Relaxed structures from a DFT study of an O vacancy near the interface of amorphous SiO2 on amorphous InGaZnO4 (model 2)

They can include metastable forms and reference structures, such as a clean host or a free molecule. Learned potentials proposed many of the starting structures, and made any amorphous part.

A reaction's end (Ga20HIn20O149Si35Zn20, charge +1), relaxed in r2SCAN:
245
Lattice="11 0 0 0 11 0 0 0 26.7144" pbc="T T T"
In 10.971 9.012 0.037
O 3.366 9.011 0.124
In 8.415 5.893 0.161
Zn 9.087 1.158 0.3
O 7.103 1.432 0.252
O 7.287 3.998 0.588
Zn 10.667 3.6 0.69
O 6.702 7.009 0.787
O 9.768 10.509 1.019
O 6.702 9.576 1.091
Ga 2.509 10.512 1.104
Zn 2.581 7.495 1.229
O 9.697 7.731 1.212
Zn 6.056 0.405 1.511
O 3.938 6.241 1.71
Zn 2.316 2.525 1.793
O 1.374 9.142 1.778
O 4.202 10.997 1.812
O 9.554 2.417 1.88
O 1.013 4.069 2.062
O 9.075 5.322 2.144
O 1.593 0.818 2.175
In 8.487 9.19 2.273
Zn 10.672 6.539 2.389
Zn 10.552 0.695 2.505
In 7.88 3.425 2.637
In 5.699 6.652 2.618
O 3.575 3.334 2.914
O 1.457 6.82 2.934
O 6.54 1.866 3.219
In 2.823 5.228 3.211
O 7.464 7.625 3.487
Ga 4.484 10.22 3.487
Ga 1.576 8.566 3.643
O 8.891 10.786 3.554
O 6.728 5.04 3.662
O 3.469 8.72 3.727
In 0.027 3.586 3.829
O 6.293 10.186 3.793
Ga 8.47 5.969 3.891
Zn 4.774 2.364 4.03
Zn 1.882 0.805 4.322
O 0.137 1.615 4.284
O 9.111 4.062 4.44
O 4.418 6.248 4.433
O 10.052 6.738 4.446
O 3.819 0.611 4.511
Ga 7.309 0.636 4.476
O 0.868 9.99 4.62
O 1.529 4.622 5.08
Zn 6.856 8.668 5.139
Zn 10.034 0.075 5.179
Ga 5.697 5.132 5.358
Ga 3.679 7.7 5.477
O 8.593 1.361 5.638
O 4.537 3.623 5.582
O 1.754 7.76 5.559
O 4.995 9.001 5.974
O 6.63 6.725 6.136
O 8.277 9.58 6.121
O 6.15 0.97 6.22
Ga 2.741 3.604 6.153
In 0.216 6.328 6.157
O 2.334 1.788 6.3
O 7.005 4.216 6.433
In 4.279 0.064 6.529
In 9.015 3.247 6.454
Ga 1.057 9.467 6.477
O 10.958 10.966 6.941
O 3.961 6.653 7.04
O 9.522 5.306 7.132
Zn 7.844 0.387 7.31
Zn 6.132 2.676 7.298
Ga 7.707 5.79 7.347
O 2.66 9.875 7.271
Ga 0.867 1.474 7.442
O 10.875 3.019 7.44
Zn 5.541 7.743 7.508
O 10.839 8.313 7.461
Ga 9.02 8.835 7.601
O 2.791 4.107 7.91
O 8.029 2.257 8.147
O 1.05 6.089 8.201
Ga 2.954 5.947 8.383
O 8.173 7.397 8.376
O 4.408 0.615 8.591
Zn 0.019 4.486 8.719
O 8.355 10.126 8.805
Zn 3.322 2.503 8.89
O 5.382 3.057 9.025
O 1.651 1.428 9.11
O 7.178 5.229 9.092
O 5.398 8.741 9.066
Ga 0.648 7.816 9.247
In 3.514 9.714 9.186
O 2.561 7.743 9.558
Ga 8.595 2.695 9.827
O 4.151 5.751 9.827
Ga 8.701 6.167 9.835
Ga 5.635 4.639 9.943
Zn 9.827 10.567 10.031
O 0.5 9.574 10.056
O 9.955 1.503 10.192
O 9.488 4.379 10.162
O 10.313 7.067 10.249
In 7.013 8.939 10.325
In 5.25 1.326 10.448
Ga 0.687 1.994 10.549
O 1.045 3.821 10.838
O 3.672 2.639 10.871
O 7.341 2.154 11.102
Ga 3.697 7.092 11.142
O 3.495 10.607 11.069
O 7.878 7.119 11.203
O 6.096 10.623 11.339
O 8.732 9.736 11.537
Ga 2.739 3.929 11.683
O 5.883 4.749 11.776
In 1.569 10.129 11.763
Zn 10.586 4.681 11.925
O 5.308 7.871 11.875
O 0.92 1.116 12.132
O 2.982 5.704 12.255
In 9.663 7.949 12.264
O 2.715 8.286 12.29
In 7.659 0.409 12.438
Zn 6.913 3.389 12.666
In 6.692 6.418 12.795
In 4.41 9.66 12.77
O 10.792 6.308 12.862
Zn 1.467 7.077 13.197
O 0.318 9.069 13.337
O 6.228 1.824 13.496
O 2.605 3.449 13.463
O 8.087 4.725 13.516
O 10.347 3.439 13.599
O 2.453 10.512 13.819
O 8.985 0.728 13.884
In 0.985 2.113 13.932
O 8.181 7.585 13.863
O 5.605 10.474 14.226
In 3.481 5.125 14.276
O 5.3 6.259 14.449
Si 1.152 9.877 14.512
Si 9.182 4.086 14.556
Si 5.647 0.995 14.771
O 0.184 0.099 15.023
O 2.192 6.546 15.114
Si 9.541 0.001 15.178
O 4.201 1.588 15.221
Si 8.202 8.117 15.389
O 9.004 9.505 15.382
O 8.315 3.051 15.463
O 9.886 5.029 15.691
Si 5.323 7.282 15.743
O 4.051 8.283 15.652
O 1.694 2.49 15.782
O 1.457 8.956 15.798
O 6.641 8.17 15.851
O 6.619 1.161 16.076
Si 3.232 2.468 16.14
Si 2.545 7.808 16.088
O 3.926 4.047 16.175
O 9.21 0.812 16.532
Si 8 1.88 16.525
O 8.914 7.239 16.534
Si 9.486 5.825 17.038
O 5.1 6.288 17.006
Si 4.693 4.797 17.458
O 3.312 2.034 17.688
O 2.581 7.562 17.677
O 5.991 3.981 17.872
O 8.368 5.07 17.939
O 7.978 2.445 18.044
O 10.731 6.107 18.039
O 0.931 0.804 18.349
Si 7.462 3.885 18.541
O 3.709 4.838 18.719
Si 2.15 1.827 18.773
O 10.264 9.677 18.928
O 1.462 3.192 19.279
Si 2.583 7.905 19.253
Si 10.981 0.048 19.417
H 7.85 8.988 19.458
Si 10.885 6.482 19.615
O 2.945 9.452 19.571
O 1.152 7.458 19.831
O 2.993 1.112 19.966
Si 9.222 8.918 19.966
O 9.807 0.998 20.058
O 3.687 7.054 20.063
O 9.619 7.354 20.148
O 7.401 3.968 20.16
Si 3.815 5.456 20.22
O 0.08 5.106 20.462
Si 2.565 10.679 20.551
Si 1.248 3.996 20.669
O 0.956 10.675 20.7
O 5.234 5.218 20.904
O 2.625 4.766 21.064
Si 6.565 4.506 21.441
O 9.322 9.797 21.369
Si 9.267 0.435 21.481
O 7.668 0.711 21.781
O 0.916 2.895 21.802
O 3.328 10.627 21.974
O 6.04 3.22 22.318
O 7.406 5.528 22.339
O 5.816 9.727 22.474
O 10.087 1.139 22.667
Si 6.925 10.845 22.899
Si 4.461 10.434 23.039
Si 0.196 2.245 23.091
O 5.537 0.855 23.411
O 8.202 7.888 23.37
O 9.741 5.867 23.546
Si 8.164 6.259 23.588
Si 5.578 2.578 23.691
O 10.493 3.431 23.91
O 1.259 1.499 24.076
O 7.919 10.389 24.055
O 4.1 2.956 24.23
O 1.171 5.479 24.322
O 3.817 9.889 24.371
Si 10.642 4.936 24.483
Si 8.707 8.969 24.476
O 6.685 2.83 24.828
O 3.231 7.29 24.765
O 10.257 9.158 24.799
O 7.548 5.839 24.994
Si 2.185 6.176 25.381
Si 3.934 8.616 25.404
O 5.531 8.427 25.539
Si 1.177 1.348 25.697
Si 3.615 3.37 25.752
O 3.117 4.888 25.866
O 8.069 8.518 25.902
O 10.175 4.922 26.057
O 1.509 10.861 26.229
O 10.791 1.932 26.272
O 2.407 2.373 26.29
Si 6.51 2.872 26.463
O 1.338 6.945 26.523
O 4.889 3.009 26.702
Si 6.661 8.409 26.676

A reaction's end (Ga20HIn20O149Si35Zn20, charge +1), relaxed in r2SCAN:
245
Lattice="11 0 0 0 11 0 0 0 26.7144" pbc="T T T"
In 0.063 8.992 0.094
O 3.443 9.117 0.079
In 8.38 5.896 0.168
Zn 9.109 1.188 0.312
O 7.122 1.448 0.251
O 7.334 3.984 0.507
Zn 10.668 3.669 0.683
O 6.718 7.04 0.801
O 9.824 10.533 0.999
O 6.78 9.613 1.086
Ga 2.57 10.579 1.092
Zn 2.7 7.601 1.243
O 9.743 7.772 1.273
Zn 6.091 0.431 1.511
O 3.978 6.284 1.716
O 4.249 0.035 1.835
Zn 2.333 2.592 1.768
O 1.47 9.197 1.793
O 9.575 2.456 1.877
O 1.013 4.128 2.066
O 9.063 5.338 2.14
O 1.636 0.875 2.171
In 8.539 9.214 2.295
Zn 10.697 6.537 2.407
Zn 10.595 0.729 2.485
In 7.879 3.443 2.608
In 5.722 6.69 2.65
O 3.584 3.377 2.917
O 1.483 6.861 2.934
O 6.553 1.887 3.22
In 2.832 5.27 3.204
O 7.487 7.64 3.502
Ga 4.513 10.245 3.503
O 8.917 10.827 3.542
O 6.732 5.051 3.657
Ga 1.614 8.593 3.651
O 3.51 8.736 3.738
In 0.031 3.606 3.827
O 6.322 10.2 3.806
Ga 8.48 5.971 3.897
Zn 4.779 2.386 4.02
Zn 1.904 0.832 4.314
O 0.153 1.635 4.275
O 9.111 4.07 4.435
O 4.426 6.263 4.443
O 10.071 6.728 4.446
O 3.84 0.632 4.522
Ga 7.325 0.659 4.478
O 0.893 10.012 4.619
O 1.532 4.641 5.083
Zn 10.055 0.099 5.17
Zn 6.87 8.682 5.152
Ga 5.702 5.138 5.357
Ga 3.695 7.715 5.493
O 8.607 1.373 5.644
O 4.543 3.631 5.585
O 1.771 7.778 5.566
O 5.012 9.013 5.992
Ga 2.745 3.619 6.15
O 6.634 6.733 6.133
O 8.297 9.594 6.116
O 6.162 0.981 6.226
In 0.231 6.333 6.159
O 2.336 1.804 6.296
O 7.011 4.224 6.43
In 4.293 0.073 6.538
In 9.018 3.261 6.454
Ga 1.066 9.479 6.476
O 10.963 10.974 6.935
O 9.525 5.315 7.135
O 3.968 6.663 7.051
Zn 7.853 0.399 7.311
Zn 6.135 2.688 7.299
Ga 7.711 5.799 7.343
O 2.668 9.887 7.273
Ga 0.868 1.484 7.433
O 10.875 3.027 7.442
Zn 5.554 7.745 7.52
O 10.845 8.32 7.458
Ga 9.027 8.844 7.6
O 2.797 4.115 7.908
O 8.027 2.269 8.149
O 1.047 6.09 8.204
Ga 2.953 5.954 8.384
O 8.171 7.409 8.369
O 4.41 0.617 8.601
Zn 0.006 4.492 8.724
O 8.35 10.131 8.804
Zn 3.321 2.502 8.879
O 5.384 3.06 9.027
O 1.649 1.425 9.102
O 7.165 5.245 9.085
O 5.391 8.741 9.079
Ga 0.638 7.818 9.244
In 3.509 9.717 9.191
O 2.551 7.746 9.556
Ga 8.58 2.697 9.835
O 4.146 5.754 9.83
Ga 8.686 6.177 9.833
Ga 5.63 4.645 9.94
O 0.485 9.576 10.049
Zn 9.814 10.571 10.04
O 9.941 1.505 10.186
O 9.466 4.384 10.167
O 10.3 7.072 10.247
In 7.008 8.954 10.324
In 5.247 1.335 10.454
Ga 0.677 1.982 10.535
O 1.016 3.811 10.833
O 3.657 2.633 10.859
O 7.331 2.157 11.119
Ga 3.677 7.084 11.145
O 3.474 10.597 11.079
O 7.853 7.125 11.197
O 6.078 10.627 11.347
O 8.713 9.743 11.543
Ga 2.713 3.913 11.668
O 5.878 4.74 11.774
In 1.548 10.11 11.763
Zn 10.552 4.671 11.924
O 5.277 7.865 11.893
O 0.895 1.098 12.119
O 2.957 5.683 12.245
In 9.633 7.947 12.264
O 2.683 8.266 12.287
In 7.633 0.41 12.456
Zn 6.904 3.392 12.69
In 6.66 6.416 12.792
In 4.382 9.652 12.78
O 10.745 6.298 12.862
Zn 1.439 7.036 13.163
O 0.28 9.057 13.322
O 2.576 3.409 13.442
O 6.186 1.832 13.511
O 8.061 4.744 13.545
O 10.328 3.475 13.628
O 8.127 7.596 13.847
O 2.426 10.475 13.828
O 8.993 0.764 13.866
In 0.93 2.1 13.908
O 5.584 10.473 14.232
In 3.452 5.071 14.265
O 5.26 6.208 14.449
Si 1.118 9.84 14.509
Si 9.161 4.117 14.588
Si 5.611 0.993 14.785
O 0.155 0.059 15.028
O 2.135 6.485 15.063
Si 9.512 0.007 15.162
O 4.157 1.552 15.253
O 8.903 9.537 15.343
Si 8.127 8.136 15.368
O 8.292 3.06 15.468
Si 5.271 7.225 15.746
O 3.988 8.213 15.664
O 1.623 2.459 15.757
O 9.839 5.053 15.754
O 6.567 8.145 15.837
O 1.405 8.894 15.785
O 6.598 1.166 16.081
Si 2.477 7.727 16.059
Si 3.151 2.416 16.152
O 3.847 3.996 16.187
O 9.193 0.814 16.52
Si 7.985 1.88 16.52
O 8.856 7.283 16.516
O 5.072 6.219 17.008
Si 9.376 5.874 17.071
Si 4.637 4.733 17.455
O 2.479 7.393 17.632
O 3.171 1.958 17.692
O 5.916 3.878 17.861
O 8.208 5.111 17.898
O 7.987 2.449 18.041
O 10.52 6.205 18.171
O 0.811 0.682 18.432
Si 7.396 3.868 18.513
O 3.668 4.771 18.726
Si 2.038 1.732 18.808
Si 2.543 7.854 19.178
O 1.37 3.113 19.32
O 3.006 9.394 19.346
O 9.867 9.728 19.344
Si 10.954 10.948 19.605
Si 10.816 6.546 19.727
O 1.09 7.533 19.806
O 2.936 1.039 19.973
O 3.61 6.998 20.034
O 7.362 3.952 20.131
Si 3.772 5.41 20.215
O 10.071 1.083 20.387
O 0.078 5.134 20.491
O 9.626 7.384 20.503
Si 2.676 10.527 20.47
Si 1.203 3.977 20.68
Si 9.235 8.951 20.683
O 1.074 10.405 20.67
O 5.197 5.204 20.906
O 2.6 4.709 21.067
Si 6.523 4.465 21.418
O 7.809 0.352 21.604
Si 9.473 0.522 21.775
H 7.181 1.052 21.839
O 3.542 10.351 21.795
O 0.854 2.936 21.859
O 9.893 9.937 21.884
O 6.074 3.169 22.286
O 7.393 5.501 22.292
Si 7.517 9.459 22.333
O 5.904 9.494 22.402
Si 4.668 10.432 22.929
O 9.911 1.456 22.975
O 5.27 0.927 23.193
Si 0.213 2.408 23.229
O 8.115 7.874 23.318
Si 5.486 2.479 23.625
O 9.709 5.958 23.565
Si 8.108 6.189 23.564
O 8.084 10.15 23.766
O 1.276 1.556 24.107
O 10.656 3.629 24.071
O 4.086 3.094 24.204
O 1.174 5.762 24.316
O 3.953 9.912 24.268
Si 10.695 5.154 24.548
Si 8.821 8.91 24.526
O 6.618 2.722 24.77
O 3.322 7.358 24.779
O 10.37 8.947 24.832
O 7.502 5.834 24.975
Si 2.243 6.308 25.403
Si 4.018 8.716 25.354
O 5.607 8.47 25.535
Si 1.211 1.408 25.73
Si 3.63 3.452 25.731
O 3.074 4.953 25.873
O 8.126 8.474 25.909
O 10.223 5.118 26.118
O 1.536 10.917 26.24
O 10.818 1.994 26.296
O 2.434 2.44 26.305
Si 6.512 2.863 26.395
O 1.419 7.072 26.567
O 4.904 3.082 26.683
Si 6.703 8.44 26.688

A reaction's end (Ga20HIn20O149Si35Zn20, charge +1), relaxed in r2SCAN:
245
Lattice="11 0 0 0 11 0 0 0 26.7144" pbc="T T T"
O 4.887 3.033 0.005
In 8.407 5.822 0.14
In 0.049 8.952 0.072
O 3.444 9.051 0.058
O 7.105 1.397 0.191
Zn 9.098 1.127 0.27
O 7.322 3.933 0.506
Zn 10.678 3.575 0.687
O 6.743 6.965 0.794
O 9.817 10.487 0.988
O 6.76 9.536 1.069
Ga 2.571 10.528 1.076
Zn 2.676 7.55 1.217
O 9.751 7.724 1.266
Zn 6.071 0.358 1.42
O 3.982 6.274 1.728
O 9.556 2.382 1.844
Zn 2.32 2.548 1.786
O 1.469 9.153 1.777
O 4.247 10.989 1.816
O 1.002 4.085 2.071
O 9.074 5.287 2.125
O 1.632 0.823 2.162
In 8.538 9.171 2.273
Zn 10.709 6.487 2.388
Zn 10.585 0.691 2.472
In 7.887 3.401 2.592
In 5.738 6.663 2.639
O 3.57 3.342 2.933
O 1.489 6.825 2.928
O 6.558 1.859 3.21
In 2.848 5.246 3.207
O 7.499 7.606 3.499
Ga 4.521 10.218 3.491
O 8.923 10.782 3.533
Ga 1.616 8.563 3.636
O 6.741 5.02 3.654
O 3.508 8.717 3.741
In 0.049 3.585 3.85
O 6.327 10.162 3.799
Ga 8.49 5.933 3.878
Zn 4.795 2.361 4.011
Zn 1.906 0.794 4.291
O 0.16 1.606 4.267
Ga 7.335 0.625 4.448
O 9.116 4.029 4.425
O 4.437 6.239 4.446
O 10.083 6.679 4.435
O 3.841 0.608 4.504
O 0.891 9.98 4.609
O 1.547 4.619 5.091
Zn 6.875 8.654 5.145
Zn 10.06 0.071 5.161
Ga 5.717 5.115 5.352
Ga 3.701 7.695 5.487
O 8.605 1.337 5.63
O 4.561 3.604 5.585
O 1.774 7.754 5.56
O 5.017 8.994 5.99
Ga 2.764 3.591 6.147
O 6.64 6.711 6.14
O 8.3 9.565 6.116
O 6.159 0.96 6.223
In 0.242 6.314 6.151
O 2.352 1.776 6.301
In 9.014 3.227 6.441
O 7.021 4.204 6.434
In 4.287 0.061 6.526
Ga 1.071 9.456 6.467
O 10.971 10.953 6.929
O 9.535 5.289 7.135
O 3.968 6.651 7.053
Zn 7.844 0.37 7.294
Zn 6.131 2.666 7.292
Ga 7.719 5.777 7.347
O 2.671 9.869 7.267
Ga 0.877 1.462 7.431
O 10.876 3.001 7.424
Zn 5.556 7.729 7.515
O 10.853 8.301 7.457
Ga 9.034 8.823 7.598
O 2.807 4.095 7.904
O 8.031 2.243 8.143
O 1.054 6.074 8.204
Ga 2.957 5.931 8.381
O 8.185 7.386 8.373
O 4.408 0.605 8.594
Zn 10.981 4.486 8.684
O 8.356 10.113 8.8
Zn 3.32 2.489 8.884
O 5.389 3.046 9.026
O 1.644 1.421 9.109
O 7.175 5.227 9.094
O 5.4 8.724 9.077
Ga 0.648 7.804 9.242
In 3.519 9.701 9.18
O 2.559 7.736 9.56
Ga 8.585 2.688 9.823
O 4.146 5.738 9.832
Ga 8.697 6.164 9.838
Ga 5.633 4.63 9.941
O 0.493 9.566 10.046
Zn 9.825 10.562 10.023
O 9.942 1.496 10.199
O 9.481 4.371 10.161
O 10.312 7.061 10.253
In 7.019 8.943 10.318
In 5.247 1.318 10.446
Ga 0.676 1.987 10.544
O 3.669 2.629 10.866
O 1.032 3.805 10.857
O 7.336 2.152 11.11
Ga 3.686 7.081 11.139
O 3.487 10.594 11.066
O 7.87 7.118 11.203
O 6.09 10.617 11.344
O 8.726 9.737 11.537
Ga 2.73 3.909 11.681
O 5.878 4.74 11.777
In 1.56 10.121 11.75
Zn 10.573 4.671 11.925
O 5.29 7.859 11.885
O 0.906 1.106 12.129
O 2.965 5.687 12.25
In 9.65 7.945 12.261
O 2.696 8.273 12.288
In 7.655 0.411 12.433
Zn 6.899 3.382 12.678
In 6.677 6.413 12.791
In 4.395 9.649 12.766
O 10.762 6.296 12.869
Zn 1.452 7.046 13.163
O 0.288 9.073 13.312
O 6.204 1.817 13.504
O 2.604 3.42 13.462
O 8.068 4.722 13.537
O 10.34 3.449 13.629
O 2.432 10.499 13.817
O 8.959 0.731 13.898
In 0.971 2.102 13.927
O 8.158 7.583 13.864
O 5.569 10.466 14.236
In 3.47 5.1 14.266
O 5.276 6.246 14.446
Si 1.124 9.863 14.495
Si 9.167 4.091 14.576
Si 5.625 0.985 14.778
O 0.163 0.082 15.024
O 2.157 6.511 15.077
Si 9.522 10.995 15.182
O 4.188 1.578 15.26
Si 8.157 8.122 15.385
O 8.973 9.503 15.392
O 8.303 3.047 15.479
O 9.843 5.042 15.729
Si 5.29 7.269 15.737
O 4.003 8.252 15.663
O 1.665 2.461 15.788
O 6.592 8.184 15.833
O 1.411 8.923 15.773
O 6.611 1.14 16.077
Si 2.491 7.768 16.057
Si 3.199 2.45 16.165
O 3.875 4.039 16.188
O 9.199 0.802 16.544
Si 7.985 1.868 16.527
O 8.838 7.249 16.555
O 5.104 6.268 17.002
Si 9.399 5.833 17.064
Si 4.658 4.789 17.456
O 2.48 7.481 17.639
O 3.261 2.022 17.72
O 5.926 3.924 17.868
O 8.271 5.067 17.94
O 7.952 2.429 18.051
O 10.597 6.148 18.116
O 0.874 0.811 18.404
Si 7.396 3.857 18.542
O 3.68 4.876 18.717
Si 2.111 1.834 18.819
O 10.088 9.745 19.094
Si 2.497 7.928 19.187
O 1.441 3.22 19.305
H 7.681 8.87 19.444
O 2.809 9.5 19.394
Si 10.954 0.065 19.492
Si 10.817 6.524 19.677
O 1.07 7.524 19.818
O 2.917 1.106 20.027
O 3.621 7.13 20.02
Si 9.029 8.909 20.005
O 9.804 1.085 20.089
O 7.338 3.927 20.158
Si 3.812 5.54 20.195
O 9.562 7.412 20.28
O 0.076 5.152 20.508
Si 2.548 10.623 20.539
Si 1.27 4.056 20.685
O 0.917 10.632 20.75
O 5.265 5.367 20.826
O 2.64 4.84 21.059
Si 6.506 4.532 21.423
O 8.807 9.941 21.425
Si 9.225 0.739 21.527
O 0.981 2.954 21.827
O 3.425 10.362 21.842
O 7.685 0.931 21.991
O 5.878 3.329 22.296
O 7.435 5.515 22.284
O 5.968 9.856 22.362
Si 7.455 10.392 22.541
O 10.206 1.185 22.681
Si 4.567 10.543 22.953
Si 0.319 2.293 23.134
O 5.013 1.056 23.291
O 8.265 7.826 23.342
O 9.77 5.812 23.52
Si 5.381 2.601 23.632
Si 8.19 6.189 23.555
O 10.588 3.439 23.964
O 8.129 10.249 23.981
O 1.362 1.513 24.091
O 3.984 9.822 24.249
O 4.02 3.254 24.258
O 1.204 5.535 24.35
Si 10.693 4.957 24.507
Si 8.831 8.837 24.504
O 6.555 2.75 24.752
O 3.274 7.284 24.769
O 10.382 8.955 24.814
O 7.567 5.782 24.956
Si 4.017 8.623 25.339
Si 2.202 6.234 25.424
O 5.602 8.356 25.524
Si 1.232 1.368 25.716
Si 3.603 3.472 25.809
O 8.141 8.426 25.908
O 3.052 4.961 26.048
O 10.216 4.946 26.073
O 1.572 10.881 26.22
O 10.817 1.918 26.253
O 2.412 2.427 26.33
Si 6.489 2.831 26.383
O 1.358 7.042 26.543
Si 6.714 8.356 26.667

A reaction's end (Ga20HIn20O149Si35Zn20, charge +1), relaxed in r2SCAN:
245
Lattice="11 0 0 0 11 0 0 0 26.7144" pbc="T T T"
In 0.068 9.001 0.095
O 3.537 9.078 0.11
O 7.054 1.437 0.206
In 8.418 5.815 0.153
Zn 9.069 1.122 0.277
O 7.278 3.957 0.543
Zn 10.728 3.523 0.641
O 6.749 6.968 0.793
O 6.857 9.554 0.991
O 9.817 10.509 1.018
Ga 2.605 10.527 1.116
Zn 2.728 7.574 1.258
O 9.775 7.753 1.285
Zn 6.087 0.322 1.413
O 3.995 6.233 1.699
O 9.564 2.391 1.812
Zn 2.372 2.543 1.755
O 1.502 9.163 1.818
O 4.274 0.007 1.851
O 1.033 4.06 2.038
O 9.094 5.297 2.127
O 1.659 0.839 2.163
In 8.554 9.177 2.298
Zn 10.729 6.505 2.385
Zn 10.603 0.703 2.469
In 7.901 3.4 2.598
In 5.746 6.638 2.627
O 3.605 3.334 2.921
O 1.509 6.816 2.945
O 6.584 1.867 3.239
In 2.861 5.229 3.198
O 7.502 7.603 3.494
Ga 4.543 10.211 3.519
O 8.939 10.788 3.553
O 6.759 5.018 3.657
Ga 1.633 8.559 3.657
O 3.533 8.702 3.736
In 0.067 3.589 3.821
O 6.355 10.158 3.776
Ga 8.505 5.938 3.876
Zn 4.816 2.352 4.018
Zn 1.922 0.803 4.299
O 0.169 1.611 4.252
O 9.14 4.029 4.419
O 4.448 6.229 4.436
O 10.091 6.691 4.439
O 3.858 0.601 4.524
Ga 7.355 0.623 4.46
O 0.917 9.986 4.625
O 1.559 4.613 5.078
Zn 6.89 8.645 5.143
Zn 10.083 0.079 5.165
Ga 5.729 5.109 5.349
Ga 3.718 7.684 5.484
O 8.625 1.337 5.646
O 4.57 3.601 5.586
O 1.79 7.753 5.567
O 5.031 8.992 5.98
Ga 2.771 3.59 6.143
O 6.646 6.707 6.138
O 8.304 9.562 6.118
O 6.177 0.952 6.227
In 0.251 6.314 6.151
O 2.351 1.778 6.293
In 9.031 3.229 6.439
O 7.035 4.199 6.428
In 4.306 0.053 6.541
Ga 1.086 9.459 6.479
O 10.98 10.954 6.937
O 9.544 5.29 7.133
O 3.981 6.648 7.053
Zn 7.862 0.373 7.304
Zn 6.147 2.665 7.294
Ga 7.728 5.774 7.343
O 2.686 9.867 7.278
Ga 0.884 1.466 7.433
O 10.886 3.005 7.432
Zn 5.569 7.729 7.515
O 10.863 8.302 7.46
Ga 9.043 8.822 7.598
O 2.815 4.095 7.899
O 8.038 2.248 8.147
O 1.061 6.073 8.204
Ga 2.964 5.93 8.38
O 8.192 7.384 8.367
O 4.418 0.606 8.603
Zn 10.985 4.489 8.693
O 8.364 10.11 8.803
Zn 3.33 2.489 8.881
O 5.397 3.048 9.025
O 1.657 1.418 9.107
O 7.175 5.231 9.088
O 5.407 8.73 9.072
Ga 0.65 7.803 9.246
In 3.525 9.702 9.194
O 2.562 7.735 9.563
Ga 8.586 2.689 9.83
O 4.147 5.736 9.835
Ga 8.694 6.168 9.836
Ga 5.637 4.632 9.941
Zn 9.826 10.564 10.033
O 0.491 9.563 10.052
O 9.946 1.497 10.19
O 9.478 4.375 10.164
O 10.313 7.057 10.254
In 7.021 8.951 10.319
In 5.258 1.33 10.452
Ga 0.68 1.982 10.535
O 3.671 2.629 10.861
O 1.027 3.801 10.855
O 7.341 2.157 11.122
Ga 3.677 7.077 11.144
O 3.482 10.589 11.078
O 7.862 7.122 11.197
O 6.088 10.621 11.346
O 8.723 9.742 11.544
Ga 2.727 3.905 11.675
O 5.888 4.736 11.775
In 1.555 10.108 11.76
Zn 10.568 4.678 11.922
O 5.279 7.859 11.888
O 0.898 1.095 12.12
O 2.956 5.68 12.25
In 9.639 7.946 12.263
O 2.688 8.263 12.294
In 7.643 0.411 12.449
Zn 6.913 3.391 12.697
In 6.663 6.416 12.79
In 4.389 9.646 12.776
O 10.748 6.298 12.875
Zn 1.438 7.045 13.172
O 0.284 9.058 13.323
O 6.183 1.831 13.51
O 2.594 3.406 13.452
O 10.335 3.489 13.642
O 8.061 4.749 13.561
O 8.128 7.599 13.848
O 2.429 10.479 13.826
O 8.986 0.771 13.873
In 0.934 2.107 13.901
O 5.576 10.472 14.234
In 3.448 5.084 14.267
O 5.255 6.223 14.447
Si 1.12 9.848 14.506
Si 9.168 4.127 14.601
Si 5.608 0.992 14.783
O 0.155 0.066 15.025
O 2.137 6.495 15.086
Si 9.514 0.009 15.162
O 4.159 1.552 15.27
O 8.91 9.537 15.344
Si 8.125 8.141 15.367
O 8.299 3.063 15.475
Si 5.269 7.236 15.745
O 3.988 8.226 15.677
O 1.617 2.461 15.756
O 9.839 5.059 15.781
O 6.566 8.158 15.835
O 1.404 8.909 15.789
O 6.601 1.161 16.076
Si 3.146 2.425 16.15
Si 2.477 7.746 16.072
O 3.841 4.005 16.185
O 9.193 0.811 16.525
Si 7.985 1.877 16.515
O 8.843 7.289 16.524
O 5.076 6.226 17.005
Si 9.36 5.884 17.092
Si 4.628 4.744 17.452
O 3.147 1.983 17.698
O 2.472 7.444 17.653
O 5.896 3.876 17.867
O 8.189 5.109 17.903
O 7.974 2.442 18.039
O 10.474 6.239 18.22
O 0.733 0.779 18.428
Si 7.38 3.859 18.509
O 3.649 4.804 18.715
Si 1.994 1.796 18.799
Si 2.532 7.89 19.203
O 1.345 3.193 19.295
O 2.962 9.437 19.406
O 9.769 9.848 19.385
Si 10.87 0.06 19.598
Si 10.789 6.594 19.77
O 1.083 7.555 19.835
O 2.861 1.086 19.979
O 3.62 7.035 20.033
O 7.348 3.921 20.127
Si 3.764 5.442 20.203
O 10.014 1.203 20.417
O 0.05 5.176 20.536
O 9.624 7.496 20.532
Si 2.58 10.585 20.494
Si 1.193 4.022 20.68
Si 9.223 9.053 20.743
O 0.974 10.475 20.65
O 5.182 5.186 20.887
O 2.581 4.769 21.06
Si 6.504 4.447 21.407
O 7.823 0.537 21.824
H 7.187 1.278 21.846
O 0.929 2.906 21.824
Si 9.534 0.678 21.856
O 9.845 10.075 21.948
O 3.345 10.435 21.882
O 5.803 9.737 22.179
Si 7.406 9.783 22.19
O 6.057 3.123 22.253
O 7.345 5.472 22.297
Si 4.553 10.508 22.927
O 9.992 1.637 23.034
O 5.129 0.988 23.255
Si 0.467 2.349 23.255
O 9.659 5.101 23.443
O 8.702 7.485 23.37
Si 5.416 2.537 23.626
Si 8.255 5.918 23.566
O 7.923 9.829 23.731
O 1.365 1.248 24.04
O 4.026 3.206 24.155
O 0.494 3.554 24.291
O 0.993 6.057 24.296
O 4.005 9.861 24.277
Si 8.895 8.7 24.449
Si 10.81 4.981 24.554
O 6.551 2.755 24.766
O 3.309 7.347 24.795
O 10.37 9.119 24.85
O 7.576 5.67 24.973
Si 2.149 6.376 25.39
Si 4.068 8.669 25.37
O 5.651 8.372 25.499
Si 1.233 1.271 25.684
Si 3.531 3.477 25.691
O 2.86 4.936 25.822
O 8.185 8.267 25.847
O 10.259 4.967 26.094
O 10.813 1.842 26.213
O 2.421 2.36 26.244
O 1.576 10.812 26.266
Si 6.439 2.876 26.397
O 4.826 3.149 26.642
O 1.399 7.126 26.606
Si 6.771 8.338 26.634
